Relaxed structures from a DFT study of gaseous Co(OH); name: hydroxocobalt

They can include metastable forms and fragments. An ion may have rearranged or come apart. Learned potentials proposed many of the starting structures.

The neutral form of Co(OH) (1 Co, 1 H and 1 O atoms, triplet), relaxed in ωB97X-D3(BJ):
3
pbc="F F F"
Co -0.617 0.413 -1.123
O -0.001 0.159 0.524
H 0.619 -0.572 0.6

The cation of Co(OH) (1 Co, 1 H and 1 O atoms, charge +1, quartet), relaxed in ωB97X-D3(BJ):
3
pbc="F F F"
Co -0.671 0.466 -1.093
O 0.012 0.109 0.436
H 0.659 -0.575 0.658

The anion of Co(OH) (1 Co, 1 H and 1 O atoms, charge -1, quartet), relaxed in ωB97X-D3(BJ):
3
pbc="F F F"
Co -0.623 0.39 -1.182
O 0.017 0.185 0.561
H 0.606 -0.575 0.622
